Relaxed structures from a DFT study of an adatom of Co on free-standing monolayer 2H-WS2

They can include metastable forms and reference structures, such as a clean host or a free molecule. Learned potentials proposed many of the starting structures, and made any amorphous part.

A slab (CoS72W36, charge +2, net moment 3 μB), relaxed in r2SCAN+rVV10:
109
Lattice="19.0199 0 0 -9.5099 16.4717 0 0 0 19" pbc="T T F"
S 3.172 1.831 7.345
S 6.34 1.832 7.328
S 9.511 1.832 7.319
S 12.681 1.832 7.328
S 15.849 1.831 7.346
S -1.586 4.569 7.342
S 1.588 4.569 7.342
S 4.757 4.573 7.328
S 7.926 4.576 7.318
S 11.095 4.575 7.318
S 14.264 4.573 7.328
S -3.17 7.319 7.321
S 0.001 7.314 7.325
S 3.172 7.319 7.321
S 6.342 7.319 7.319
S 9.511 7.32 7.318
S 12.679 7.319 7.319
S -4.756 10.065 7.321
S -1.585 10.065 7.318
S 1.587 10.065 7.318
S 4.757 10.065 7.321
S 7.928 10.065 7.328
S 11.093 10.065 7.328
S -6.345 12.812 7.342
S -3.174 12.814 7.325
S 0.001 12.812 7.318
S 3.176 12.814 7.325
S 6.347 12.812 7.342
S 9.511 12.809 7.345
S -4.758 15.561 7.342
S -1.585 15.558 7.321
S 1.586 15.558 7.321
S 4.759 15.561 7.342
S 0.001 1.827 7.375
S -7.927 15.558 7.375
S 7.928 15.558 7.375
W 0.001 0 8.923
W 3.187 0.014 8.919
W 6.349 0.003 8.891
W 9.511 0.002 8.882
W 12.672 0.003 8.891
W 15.834 0.014 8.919
W 4.763 2.749 8.9
W 7.929 2.748 8.884
W 11.092 2.748 8.884
W 14.258 2.749 8.9
W 1.606 2.752 8.919
W 17.415 2.752 8.919
W 0.001 5.493 8.899
W 3.178 5.496 8.891
W 6.345 5.492 8.884
W 9.511 5.49 8.881
W 12.676 5.492 8.884
W 15.844 5.496 8.891
W -1.585 8.236 8.883
W 1.587 8.236 8.883
W 4.758 8.234 8.882
W 7.926 8.231 8.884
W 11.095 8.231 8.884
W 14.264 8.234 8.882
W -3.169 10.979 8.883
W 0.001 10.981 8.88
W 3.17 10.979 8.883
W 6.339 10.972 8.891
W 9.511 10.972 8.9
W 12.682 10.972 8.891
W -4.752 13.725 8.898
W -1.583 13.727 8.883
W 1.584 13.727 8.883
W 4.754 13.725 8.899
W 7.93 13.705 8.919
W 11.091 13.705 8.919
S 9.51 1.831 10.447
S 7.929 4.577 10.446
S 11.092 4.577 10.446
S -3.172 7.329 10.448
S 3.174 7.329 10.448
S 6.342 7.32 10.447
S 9.511 7.316 10.446
S 12.679 7.32 10.447
S -4.748 10.059 10.448
S -1.583 10.067 10.444
S 1.584 10.067 10.444
S 4.75 10.059 10.448
S -3.161 12.806 10.45
S 0.001 12.809 10.444
S -1.575 15.555 10.448
S 1.577 15.555 10.448
S 3.194 1.843 10.478
S 6.355 1.833 10.454
S 12.666 1.833 10.454
S 15.827 1.843 10.478
S 0.001 1.895 10.491
S -1.597 4.601 10.462
S 1.598 4.601 10.462
S 4.766 4.586 10.454
S 14.255 4.586 10.454
S 0.001 7.331 10.45
S 7.921 10.051 10.454
S 11.1 10.051 10.454
S -6.323 12.787 10.462
S 3.162 12.806 10.45
S 6.324 12.787 10.462
S 9.511 12.784 10.478
S -7.868 15.524 10.49
S 7.87 15.524 10.49
S -4.725 15.554 10.462
S 4.727 15.554 10.462
Co 0.001 -0.001 11.682

A slab (CoS72W36, net moment 1 μB), relaxed in r2SCAN+rVV10:
109
Lattice="19.0199 0 0 -9.5099 16.4717 0 0 0 19" pbc="T T F"
S 6.339 1.831 7.443
S 9.513 1.83 7.44
S 12.688 1.829 7.446
S 1.586 4.575 7.447
S 4.757 4.574 7.442
S 7.928 4.574 7.438
S 11.099 4.572 7.44
S 14.27 4.568 7.446
S -3.169 7.32 7.439
S 0 7.319 7.44
S 3.17 7.321 7.437
S 6.342 7.32 7.437
S 9.512 7.318 7.438
S 12.682 7.317 7.439
S -4.757 10.067 7.439
S -1.587 10.067 7.438
S 1.583 10.067 7.437
S 4.754 10.065 7.437
S 7.927 10.065 7.442
S 11.094 10.065 7.443
S -3.177 12.815 7.443
S -0.003 12.812 7.438
S 3.171 12.812 7.441
S 6.34 12.81 7.447
S -1.587 15.557 7.439
S 1.586 15.556 7.439
S 0.007 1.824 7.471
S 3.173 1.832 7.453
S 15.858 1.825 7.459
S -1.582 4.571 7.45
S -6.348 12.816 7.45
S 9.51 12.807 7.453
S -7.94 15.565 7.483
S -4.763 15.561 7.45
S 4.761 15.556 7.45
S 7.933 15.553 7.471
W 3.176 0.022 9.021
W 6.343 0.001 9.005
W 9.51 -0.001 9.002
W 15.848 0 9.025
W 19 0.011 9.024
W -1.586 2.746 9.025
W 4.76 2.75 9.012
W 7.929 2.745 9.003
W 11.098 2.744 9.004
W 14.269 2.743 9.016
W 1.602 2.754 9.021
W -3.17 5.493 9.006
W 0.002 5.493 9.009
W 3.174 5.496 9.003
W 6.343 5.491 9.001
W 9.513 5.488 9.001
W 12.683 5.488 9.004
W -4.754 8.235 9.002
W -1.585 8.238 9.001
W 1.585 8.238 9
W 4.755 8.235 8.999
W 7.926 8.232 9.001
W 11.096 8.232 9.003
W -6.34 10.977 9.005
W -3.172 10.982 9.002
W -0.002 10.982 9
W 3.168 10.98 9
W 6.337 10.974 9.004
W 9.509 10.974 9.012
W -4.76 13.729 9.011
W -1.587 13.727 9.002
W 1.583 13.725 9.002
W 4.753 13.723 9.01
W 7.927 13.706 9.021
W 11.079 13.709 9.021
W 3.167 16.469 9.006
S 3.182 1.842 10.587
S 6.348 1.832 10.569
S 9.512 1.829 10.565
S 12.678 1.828 10.571
S 15.851 1.829 10.588
S 0.017 1.913 10.649
S -1.588 4.589 10.573
S 1.595 4.593 10.574
S 4.761 4.583 10.568
S 7.928 4.576 10.564
S 11.097 4.574 10.565
S 14.266 4.578 10.571
S -3.17 7.325 10.566
S 0.001 7.327 10.566
S 3.171 7.326 10.564
S 6.341 7.32 10.563
S 9.511 7.317 10.564
S 12.682 7.319 10.565
S -4.753 10.063 10.566
S -1.585 10.067 10.564
S 1.583 10.067 10.563
S 4.751 10.062 10.564
S 7.921 10.056 10.568
S 11.098 10.057 10.569
S -6.338 12.8 10.573
S -3.17 12.811 10.567
S -0.002 12.81 10.564
S 3.164 12.807 10.566
S 6.33 12.794 10.574
S 9.506 12.794 10.587
S -7.872 15.526 10.639
S 7.862 15.5 10.649
S -4.745 15.561 10.573
S -1.582 15.556 10.566
S 1.581 15.554 10.566
S 4.741 15.552 10.574
Co 18.965 0.032 11.563

A slab (CoS72W36, net moment 3 μB), relaxed in r2SCAN+rVV10:
109
Lattice="19.0199 0 0 -9.5099 16.4717 0 0 0 19" pbc="T T F"
S 0 1.81 7.337
S 3.168 1.828 7.313
S 6.338 1.831 7.301
S 9.511 1.83 7.295
S 12.683 1.832 7.3
S 15.852 1.829 7.312
S -1.585 4.564 7.311
S 1.585 4.563 7.312
S 4.755 4.571 7.301
S 7.925 4.574 7.295
S 11.095 4.575 7.294
S 14.265 4.572 7.299
S -3.17 7.319 7.297
S 0 7.313 7.301
S 3.169 7.317 7.298
S 6.34 7.319 7.295
S 9.51 7.32 7.294
S 12.68 7.32 7.294
S -4.757 10.068 7.297
S -1.586 10.066 7.297
S 1.586 10.065 7.296
S 4.756 10.067 7.297
S 7.927 10.066 7.3
S 11.092 10.066 7.3
S -6.35 12.817 7.311
S -3.176 12.815 7.301
S 0 12.812 7.297
S 3.177 12.815 7.301
S 6.35 12.816 7.311
S 9.51 12.812 7.312
S -7.942 15.565 7.337
S -4.765 15.562 7.312
S -1.587 15.557 7.298
S 1.588 15.557 7.297
S 4.766 15.562 7.311
S 7.942 15.565 7.336
W -0.001 -0.001 8.912
W 3.17 0.014 8.884
W 6.343 0.002 8.865
W 9.511 0 8.859
W 12.678 0.003 8.864
W 15.851 0.014 8.883
W 1.598 2.737 8.884
W 4.76 2.747 8.87
W 7.927 2.746 8.859
W 11.094 2.746 8.859
W 14.261 2.748 8.868
W 17.422 2.738 8.883
W 0 5.487 8.871
W 3.174 5.491 8.864
W 6.342 5.49 8.859
W 9.51 5.49 8.857
W 12.678 5.491 8.858
W 15.845 5.492 8.863
W -4.756 8.235 8.858
W -1.585 8.235 8.86
W 1.585 8.235 8.86
W 4.755 8.235 8.859
W 7.925 8.232 8.859
W 11.094 8.233 8.859
W -3.171 10.981 8.86
W 0 10.981 8.859
W 3.171 10.981 8.86
W 6.341 10.976 8.864
W 9.51 10.974 8.869
W 12.678 10.976 8.864
W -4.758 13.728 8.871
W -1.585 13.727 8.86
W 1.586 13.727 8.86
W 4.758 13.728 8.87
W 7.938 13.718 8.883
W 11.082 13.718 8.883
S 6.348 1.833 10.428
S 9.511 1.831 10.422
S 12.673 1.833 10.427
S -1.593 4.586 10.433
S 1.592 4.585 10.434
S 4.762 4.58 10.428
S 7.928 4.576 10.421
S 11.093 4.576 10.421
S 14.258 4.581 10.427
S -3.172 7.324 10.423
S 0 7.323 10.425
S 3.171 7.323 10.423
S 6.34 7.319 10.422
S 9.51 7.317 10.421
S 12.679 7.32 10.422
S -4.753 10.063 10.423
S -1.584 10.066 10.422
S 1.585 10.066 10.422
S 4.753 10.063 10.423
S 7.924 10.056 10.427
S 11.095 10.056 10.427
S -6.335 12.798 10.433
S -3.167 12.81 10.425
S 0.001 12.811 10.422
S 3.168 12.81 10.425
S 6.335 12.798 10.433
S -4.742 15.557 10.434
S -1.581 15.556 10.424
S 1.583 15.556 10.423
S 4.743 15.558 10.433
S 3.186 1.838 10.453
S 15.835 1.839 10.452
S -0.001 1.886 10.496
S 9.51 12.792 10.452
S -7.877 15.527 10.496
S 7.878 15.528 10.494
Co -0.001 -0.001 11.706

A slab (CoS72W36, net moment 3 μB), relaxed in r2SCAN+rVV10:
109
Lattice="19.0199 0 0 -9.5099 16.4717 0 0 0 19" pbc="T T F"
S 0.003 1.831 7.137
S 3.171 1.836 7.146
S 6.341 1.831 7.147
S 9.51 1.831 7.147
S 12.681 1.836 7.146
S 15.849 1.831 7.137
S -1.584 4.579 7.141
S 1.591 4.573 7.146
S 4.757 4.576 7.148
S 7.926 4.576 7.147
S 11.094 4.576 7.148
S 14.261 4.573 7.146
S -3.17 7.319 7.147
S 0.002 7.319 7.148
S 3.172 7.321 7.147
S 6.341 7.32 7.148
S 9.51 7.32 7.147
S 12.68 7.321 7.147
S -4.754 10.066 7.147
S -1.584 10.066 7.147
S 1.586 10.066 7.147
S 4.756 10.065 7.147
S 7.926 10.064 7.148
S 11.096 10.065 7.147
S -6.341 12.811 7.148
S -3.169 12.811 7.147
S 0.001 12.811 7.147
S 3.173 12.811 7.148
S 6.346 12.808 7.146
S 9.506 12.808 7.146
S -7.92 15.554 7.141
S -4.755 15.558 7.148
S -1.584 15.557 7.147
S 1.587 15.558 7.148
S 4.752 15.554 7.141
S 7.926 15.554 7.137
W 0.002 -0.001 8.698
W 3.168 0.004 8.709
W 6.341 0.001 8.71
W 9.511 0.001 8.71
W 12.683 0.004 8.709
W 15.849 -0.001 8.698
W -1.584 2.747 8.698
W 1.586 2.745 8.706
W 4.758 2.746 8.71
W 7.926 2.746 8.71
W 11.093 2.746 8.71
W 14.266 2.746 8.705
W 0.003 5.486 8.709
W 3.173 5.492 8.71
W 6.342 5.491 8.711
W 9.51 5.491 8.711
W 12.679 5.492 8.71
W 15.848 5.486 8.708
W -4.755 8.235 8.71
W -1.584 8.235 8.71
W 1.587 8.235 8.71
W 4.756 8.235 8.711
W 7.926 8.235 8.711
W 11.095 8.235 8.71
W -6.34 10.981 8.71
W -3.169 10.981 8.71
W 0.001 10.981 8.71
W 3.172 10.981 8.71
W 6.34 10.979 8.71
W 9.511 10.979 8.71
W -4.755 13.727 8.71
W -1.584 13.726 8.71
W 1.587 13.727 8.71
W 4.761 13.726 8.709
W 7.926 13.726 8.706
W 11.091 13.726 8.709
S -0.031 1.812 10.285
S 3.172 1.833 10.274
S 6.342 1.83 10.274
S 9.51 1.83 10.274
S 12.68 1.833 10.273
S 15.882 1.813 10.286
S -1.584 4.574 10.272
S 1.589 4.575 10.274
S 4.757 4.576 10.273
S 7.926 4.576 10.274
S 11.095 4.576 10.273
S 14.263 4.575 10.273
S -3.169 7.318 10.271
S 0.001 7.318 10.271
S 3.171 7.321 10.274
S 6.341 7.32 10.274
S 9.51 7.32 10.274
S 12.681 7.321 10.274
S -4.754 10.066 10.272
S -1.584 10.065 10.273
S 1.586 10.066 10.272
S 4.755 10.065 10.274
S 7.926 10.065 10.273
S 11.096 10.065 10.274
S -6.342 12.812 10.271
S -3.169 12.811 10.273
S 0.001 12.811 10.272
S 3.173 12.812 10.271
S 6.343 12.809 10.274
S 9.509 12.809 10.274
S -7.926 15.557 10.273
S -4.756 15.558 10.271
S -1.584 15.556 10.272
S 1.588 15.558 10.271
S 4.757 15.557 10.273
S 7.926 15.593 10.286
Co 17.443 0.915 11.863

A slab (CoS72W36, charge +1, net moment 2 μB), relaxed in r2SCAN+rVV10:
109
Lattice="19.0199 0 0 -9.5099 16.4717 0 0 0 19" pbc="T T F"
S 6.338 1.832 7.348
S 9.51 1.831 7.341
S 12.682 1.832 7.349
S 4.756 4.572 7.348
S 7.926 4.575 7.341
S 11.095 4.575 7.341
S 14.265 4.572 7.349
S -3.17 7.318 7.343
S 0 7.313 7.347
S 3.171 7.319 7.343
S 6.342 7.32 7.341
S 9.51 7.32 7.341
S 12.679 7.32 7.341
S -4.756 10.066 7.343
S -1.586 10.065 7.341
S 1.586 10.065 7.341
S 4.757 10.066 7.343
S 7.928 10.066 7.349
S 11.093 10.066 7.349
S -3.176 12.814 7.347
S 0 12.812 7.341
S 3.176 12.814 7.347
S -1.586 15.558 7.343
S 1.587 15.558 7.343
S 0 1.818 7.397
S 3.171 1.83 7.363
S 15.85 1.83 7.363
S -1.585 4.567 7.36
S 1.586 4.567 7.36
S -6.347 12.814 7.36
S 6.348 12.814 7.36
S 9.51 12.811 7.363
S -7.935 15.562 7.397
S -4.761 15.561 7.36
S 4.762 15.561 7.36
S 7.935 15.562 7.397
W 3.183 0.016 8.938
W 6.346 0.002 8.912
W 9.51 0.001 8.905
W 12.674 0.002 8.912
W 15.838 0.016 8.938
W 1.606 2.748 8.938
W 4.762 2.749 8.921
W 7.928 2.747 8.906
W 11.093 2.747 8.906
W 14.259 2.748 8.921
W 17.415 2.748 8.938
W 0 5.489 8.919
W 3.176 5.494 8.912
W 6.344 5.491 8.906
W 9.51 5.49 8.904
W 12.677 5.491 8.907
W 15.845 5.494 8.912
W -4.756 8.235 8.905
W -1.585 8.235 8.906
W 1.586 8.235 8.906
W 4.757 8.235 8.905
W 7.926 8.232 8.907
W 11.095 8.232 8.907
W -3.17 10.98 8.906
W 0 10.981 8.903
W 3.171 10.98 8.906
W 6.34 10.974 8.912
W 9.51 10.974 8.921
W 12.681 10.974 8.912
W -4.755 13.727 8.919
W -1.584 13.727 8.906
W 1.585 13.727 8.906
W 4.756 13.727 8.919
W 7.933 13.707 8.938
W 11.088 13.707 8.938
W 0 0 8.953
S 3.191 1.841 10.5
S 6.353 1.832 10.476
S 9.51 1.831 10.469
S 12.668 1.832 10.476
S 15.83 1.841 10.501
S 0 1.908 10.53
S -1.596 4.595 10.484
S 1.597 4.595 10.484
S 4.764 4.584 10.476
S 7.928 4.577 10.469
S 11.092 4.577 10.469
S 14.257 4.584 10.476
S -3.172 7.327 10.471
S 0 7.327 10.472
S 3.173 7.327 10.471
S 6.341 7.32 10.469
S 9.51 7.317 10.469
S 12.68 7.32 10.469
S -4.75 10.06 10.471
S -1.583 10.066 10.467
S 1.584 10.066 10.468
S 4.751 10.06 10.471
S 7.922 10.054 10.476
S 11.099 10.054 10.476
S -6.328 12.791 10.484
S -3.164 12.808 10.472
S 0 12.81 10.467
S 3.165 12.808 10.472
S 6.329 12.791 10.484
S 9.51 12.788 10.501
S -7.857 15.517 10.53
S 7.858 15.517 10.53
S -4.731 15.556 10.484
S -1.578 15.555 10.47
S 1.579 15.555 10.471
S 4.732 15.556 10.484
Co 0.001 -0.001 11.659

A slab (CoS72W36, charge +1, net moment 2 μB), relaxed in HSE06:
109
Lattice="18.9535 0 0 -9.4768 16.4142 0 0 0 19" pbc="T T F"
S 0 1.815 7.328
S 3.16 1.824 7.299
S 6.317 1.825 7.285
S 9.477 1.825 7.279
S 12.638 1.825 7.285
S 15.794 1.824 7.299
S -1.58 4.553 7.296
S 1.581 4.553 7.296
S 4.739 4.557 7.286
S 7.898 4.559 7.278
S 11.057 4.559 7.278
S 14.215 4.557 7.286
S -3.159 7.293 7.281
S 0.001 7.289 7.284
S 3.16 7.294 7.281
S 6.319 7.294 7.279
S 9.477 7.295 7.279
S 12.635 7.294 7.279
S -4.739 10.031 7.28
S -1.58 10.03 7.279
S 1.581 10.03 7.279
S 4.74 10.031 7.28
S 7.9 10.031 7.286
S 11.055 10.031 7.286
S -6.323 12.768 7.296
S -3.163 12.769 7.284
S 0.001 12.767 7.279
S 3.164 12.769 7.284
S 6.324 12.768 7.296
S 9.477 12.765 7.299
S -7.904 15.506 7.328
S -4.742 15.506 7.295
S -1.58 15.503 7.28
S 1.581 15.503 7.28
S 4.744 15.506 7.295
S 7.905 15.506 7.328
W 6.324 0.002 8.844
W 9.477 0.001 8.838
W 12.631 0.002 8.845
W 7.9 2.737 8.839
W 11.055 2.737 8.839
W -3.163 5.475 8.845
W 3.164 5.475 8.845
W 6.321 5.472 8.839
W 9.477 5.471 8.837
W 12.633 5.472 8.839
W -4.739 8.206 8.838
W -1.58 8.207 8.839
W 1.581 8.207 8.839
W 4.74 8.206 8.838
W 7.898 8.204 8.839
W 11.056 8.204 8.839
W -6.316 10.937 8.845
W -3.159 10.942 8.839
W 0.001 10.942 8.836
W 3.16 10.942 8.839
W 6.317 10.937 8.845
W -1.578 13.679 8.839
W 1.579 13.679 8.839
W 0 0 8.88
W 3.172 0.013 8.867
W 15.782 0.013 8.867
W 1.598 2.74 8.867
W 4.744 2.739 8.852
W 14.21 2.739 8.852
W 17.357 2.74 8.867
W 0 5.471 8.851
W 9.477 10.936 8.852
W -4.738 13.678 8.851
W 4.739 13.678 8.851
W 7.903 13.661 8.867
W 11.052 13.661 8.867
S 3.178 1.834 10.424
S 6.33 1.826 10.404
S 9.477 1.824 10.397
S 12.625 1.826 10.404
S 15.776 1.834 10.424
S 0.001 1.884 10.44
S -1.589 4.578 10.411
S 1.59 4.578 10.411
S 4.746 4.568 10.404
S 7.901 4.561 10.398
S 11.054 4.561 10.398
S 14.208 4.568 10.404
S -3.161 7.301 10.399
S 0.001 7.301 10.401
S 3.162 7.301 10.399
S 6.319 7.295 10.398
S 9.477 7.292 10.398
S 12.636 7.295 10.398
S -4.734 10.026 10.399
S -1.578 10.031 10.396
S 1.579 10.031 10.396
S 4.735 10.026 10.399
S 7.894 10.02 10.404
S 11.06 10.02 10.404
S -6.306 12.748 10.411
S 6.307 12.748 10.411
S 9.477 12.745 10.424
S -3.153 12.763 10.4
S 0.001 12.765 10.396
S 3.154 12.763 10.4
S -7.843 15.472 10.44
S -4.717 15.501 10.411
S -1.573 15.501 10.399
S 1.574 15.501 10.399
S 4.717 15.501 10.411
S 7.844 15.471 10.44
Co 0.001 -0.001 11.722

A slab (CoS72W36, net moment 1 μB), relaxed in HSE06:
109
Lattice="18.9535 0 0 -9.4768 16.4142 0 0 0 19" pbc="T T F"
S 3.162 1.826 7.43
S 6.318 1.825 7.419
S 9.481 1.823 7.416
S 12.645 1.823 7.423
S 15.804 1.818 7.439
S -1.576 4.553 7.428
S 1.581 4.558 7.423
S 4.741 4.558 7.418
S 7.901 4.558 7.414
S 11.061 4.556 7.416
S 14.22 4.552 7.423
S -3.158 7.294 7.416
S 0 7.293 7.417
S 3.159 7.295 7.413
S 6.319 7.294 7.413
S 9.479 7.292 7.414
S 12.638 7.292 7.416
S -4.74 10.032 7.415
S -1.582 10.032 7.414
S 1.578 10.032 7.413
S 4.738 10.03 7.413
S 7.899 10.029 7.417
S 11.054 10.03 7.419
S -6.327 12.771 7.426
S -3.167 12.771 7.419
S -0.002 12.768 7.414
S 3.161 12.768 7.417
S 6.319 12.765 7.423
S 9.476 12.762 7.429
S -4.747 15.508 7.426
S -1.581 15.503 7.415
S 1.581 15.502 7.416
S 4.746 15.502 7.429
S 0.007 1.814 7.455
S -7.916 15.512 7.461
S 7.909 15.5 7.454
W 3.165 0.021 8.992
W 6.321 0.001 8.977
W 9.477 -0.001 8.973
W 15.794 -0.001 9
W 18.935 0.01 9.011
W -1.579 2.739 9.001
W 1.596 2.746 8.995
W 4.744 2.74 8.983
W 7.901 2.736 8.974
W 11.059 2.734 8.976
W 14.219 2.734 8.989
W -3.158 5.475 8.978
W 0.002 5.474 8.982
W 3.163 5.476 8.975
W 6.321 5.472 8.972
W 9.48 5.469 8.973
W 12.638 5.47 8.976
W -4.738 8.207 8.973
W -1.58 8.209 8.973
W 1.58 8.209 8.971
W 4.739 8.206 8.97
W 7.898 8.203 8.972
W 11.058 8.203 8.974
W -3.161 10.944 8.973
W -0.002 10.944 8.971
W 3.157 10.942 8.972
W 6.315 10.936 8.975
W 9.475 10.935 8.983
W 12.635 10.94 8.977
W -4.744 13.681 8.982
W -1.581 13.679 8.973
W 1.578 13.678 8.973
W 4.737 13.675 8.982
W 7.897 13.657 8.993
W 11.041 13.661 8.991
W 3.157 16.412 8.978
S 6.327 1.825 10.536
S 9.479 1.822 10.532
S 12.633 1.821 10.538
S -1.583 4.576 10.543
S 1.59 4.578 10.542
S 4.745 4.567 10.535
S 7.901 4.56 10.531
S 11.058 4.558 10.532
S 14.216 4.563 10.538
S -3.159 7.301 10.533
S 0.001 7.302 10.533
S 3.16 7.3 10.53
S 6.318 7.294 10.53
S 9.478 7.291 10.531
S 12.638 7.294 10.532
S -4.737 10.029 10.532
S -1.58 10.033 10.531
S 1.577 10.032 10.53
S 4.734 10.026 10.53
S 7.893 10.02 10.535
S 11.058 10.022 10.535
S 6.307 12.748 10.542
S -6.317 12.755 10.54
S -3.159 12.767 10.533
S -0.002 12.766 10.531
S 3.153 12.762 10.533
S -4.728 15.506 10.54
S -1.577 15.501 10.533
S 1.575 15.499 10.533
S 4.723 15.497 10.542
S 3.173 1.836 10.553
S 15.795 1.824 10.557
S 0.015 1.92 10.622
S 9.473 12.748 10.553
S 7.827 15.443 10.617
S -7.849 15.473 10.592
Co 18.878 0.057 11.587

A slab (CoS72W36, net moment 3 μB), relaxed in HSE06:
109
Lattice="18.9535 0 0 -9.4768 16.4142 0 0 0 19" pbc="T T F"
S 3.159 1.824 7.241
S 6.317 1.825 7.233
S 9.477 1.824 7.229
S 12.637 1.825 7.233
S 15.794 1.824 7.241
S -1.58 4.55 7.242
S 1.58 4.55 7.242
S 4.739 4.558 7.233
S 7.897 4.559 7.228
S 11.056 4.559 7.228
S 14.214 4.558 7.233
S -3.159 7.293 7.231
S 0 7.289 7.234
S 3.159 7.293 7.231
S 6.318 7.295 7.229
S 9.477 7.295 7.228
S 12.636 7.295 7.229
S -4.74 10.032 7.231
S -1.58 10.03 7.231
S 1.58 10.03 7.231
S 4.74 10.032 7.231
S 7.899 10.031 7.233
S 11.054 10.031 7.233
S -6.326 12.771 7.242
S -3.164 12.769 7.234
S 0 12.767 7.231
S 3.164 12.769 7.234
S 6.327 12.771 7.242
S 9.477 12.766 7.241
S -4.746 15.507 7.242
S -1.581 15.503 7.231
S 1.581 15.503 7.231
S 4.746 15.507 7.243
S 0 1.81 7.258
S -7.909 15.509 7.258
S 7.909 15.509 7.258
W 0 0 8.824
W 3.16 0.014 8.806
W 6.321 0.002 8.792
W 9.477 0.001 8.788
W 12.633 0.002 8.792
W 15.794 0.014 8.807
W 1.592 2.729 8.806
W 4.743 2.738 8.795
W 7.899 2.737 8.788
W 11.054 2.737 8.788
W 14.211 2.738 8.796
W 17.361 2.729 8.806
W 0 5.468 8.798
W 3.162 5.473 8.792
W 6.32 5.472 8.788
W 9.477 5.471 8.786
W 12.634 5.472 8.788
W 15.791 5.473 8.792
W -4.739 8.207 8.788
W -1.579 8.206 8.789
W 1.58 8.206 8.789
W 4.739 8.207 8.788
W 7.897 8.205 8.788
W 11.056 8.205 8.788
W -3.159 10.943 8.789
W 0 10.943 8.788
W 3.159 10.943 8.789
W 6.318 10.939 8.792
W 9.477 10.938 8.796
W 12.635 10.939 8.792
W -4.741 13.68 8.798
W -1.58 13.679 8.789
W 1.58 13.679 8.789
W 4.741 13.68 8.798
W 7.91 13.671 8.806
W 11.044 13.671 8.806
S 9.477 1.824 10.347
S 7.899 4.561 10.346
S 11.054 4.56 10.346
S -3.16 7.297 10.348
S 0 7.297 10.349
S 3.16 7.297 10.348
S 6.318 7.295 10.347
S 9.477 7.293 10.346
S 12.635 7.295 10.347
S -4.737 10.029 10.348
S -1.579 10.031 10.346
S 1.579 10.031 10.346
S 4.737 10.028 10.348
S -3.157 12.765 10.349
S 0 12.766 10.346
S 3.157 12.765 10.349
S -1.577 15.502 10.348
S 1.577 15.502 10.348
S 3.174 1.833 10.371
S 6.325 1.827 10.35
S 12.629 1.827 10.35
S 15.779 1.833 10.371
S 0 1.86 10.399
S -1.585 4.567 10.355
S 1.586 4.567 10.355
S 4.744 4.564 10.35
S 14.209 4.564 10.35
S 7.896 10.023 10.35
S 11.057 10.023 10.35
S 9.477 12.749 10.371
S -6.314 12.757 10.355
S 6.315 12.757 10.355
S -7.865 15.484 10.4
S -4.729 15.504 10.355
S 4.729 15.504 10.355
S 7.866 15.484 10.4
Co 0.002 0 11.772

A slab (CoS72W36, charge +2, net moment 1 μB), relaxed in HSE06:
109
Lattice="18.9535 0 0 -9.4768 16.4142 0 0 0 19" pbc="T T F"
S 0.001 1.817 7.315
S 3.161 1.822 7.285
S 6.313 1.823 7.268
S 9.478 1.828 7.262
S 12.642 1.823 7.268
S 15.794 1.822 7.285
S -1.576 4.549 7.28
S 1.578 4.549 7.279
S 4.739 4.559 7.27
S 7.901 4.557 7.261
S 11.054 4.557 7.261
S 14.216 4.559 7.27
S -3.162 7.29 7.263
S 0.001 7.291 7.268
S 3.163 7.291 7.263
S 6.317 7.293 7.261
S 9.478 7.299 7.261
S 12.639 7.293 7.262
S -4.74 10.035 7.263
S -1.577 10.028 7.261
S 1.578 10.028 7.261
S 4.741 10.035 7.263
S 7.904 10.031 7.269
S 11.052 10.031 7.27
S -6.322 12.769 7.281
S -3.167 12.768 7.266
S 0.001 12.771 7.26
S 3.169 12.768 7.266
S 6.324 12.768 7.282
S 9.478 12.77 7.283
S -7.906 15.505 7.313
S -4.744 15.509 7.28
S -1.578 15.502 7.264
S 1.58 15.501 7.264
S 4.746 15.509 7.28
S 7.908 15.505 7.313
W 6.327 0 8.829
W 9.478 0.006 8.821
W 12.629 0 8.83
W 4.745 2.741 8.837
W 7.895 2.734 8.823
W 11.06 2.734 8.823
W 14.21 2.741 8.838
W -3.157 5.472 8.83
W 0.001 5.473 8.836
W 3.158 5.472 8.83
W 6.326 5.469 8.823
W 9.478 5.477 8.82
W 12.629 5.47 8.823
W -4.738 8.212 8.822
W -1.585 8.204 8.822
W 1.587 8.204 8.822
W 4.74 8.212 8.821
W 7.894 8.201 8.823
W 11.061 8.201 8.823
W -3.154 10.939 8.822
W 0.001 10.948 8.819
W 3.156 10.939 8.822
W 6.321 10.934 8.83
W 9.478 10.942 8.838
W 12.634 10.934 8.83
W -4.737 13.683 8.836
W -1.583 13.675 8.822
W 1.585 13.675 8.822
W 4.739 13.683 8.836
W 0.001 0.002 8.868
W 3.168 0.01 8.855
W 15.787 0.01 8.855
W 1.601 2.738 8.855
W 17.355 2.738 8.855
W 7.902 13.66 8.855
W 11.053 13.66 8.855
S 3.181 1.833 10.411
S 6.327 1.824 10.39
S 9.478 1.827 10.382
S 12.628 1.824 10.391
S 15.774 1.833 10.412
S 0.001 1.881 10.429
S -1.585 4.577 10.399
S 1.587 4.577 10.399
S 4.747 4.571 10.389
S 7.904 4.559 10.382
S 11.051 4.559 10.382
S 14.208 4.571 10.389
S -3.163 7.299 10.384
S 0.001 7.305 10.384
S 3.165 7.299 10.384
S 6.316 7.293 10.382
S 9.478 7.295 10.382
S 12.639 7.293 10.382
S -4.733 10.029 10.384
S -1.574 10.03 10.38
S 1.576 10.029 10.38
S 4.735 10.029 10.384
S 7.897 10.018 10.389
S 11.058 10.018 10.389
S -6.303 12.747 10.397
S 6.305 12.747 10.397
S 9.478 12.747 10.413
S -3.155 12.761 10.386
S 0.001 12.768 10.38
S 3.157 12.761 10.386
S -7.849 15.472 10.429
S -4.716 15.503 10.398
S -1.57 15.499 10.383
S 1.572 15.499 10.383
S 4.718 15.503 10.398
S 7.851 15.472 10.429
Co 0.001 0 11.74
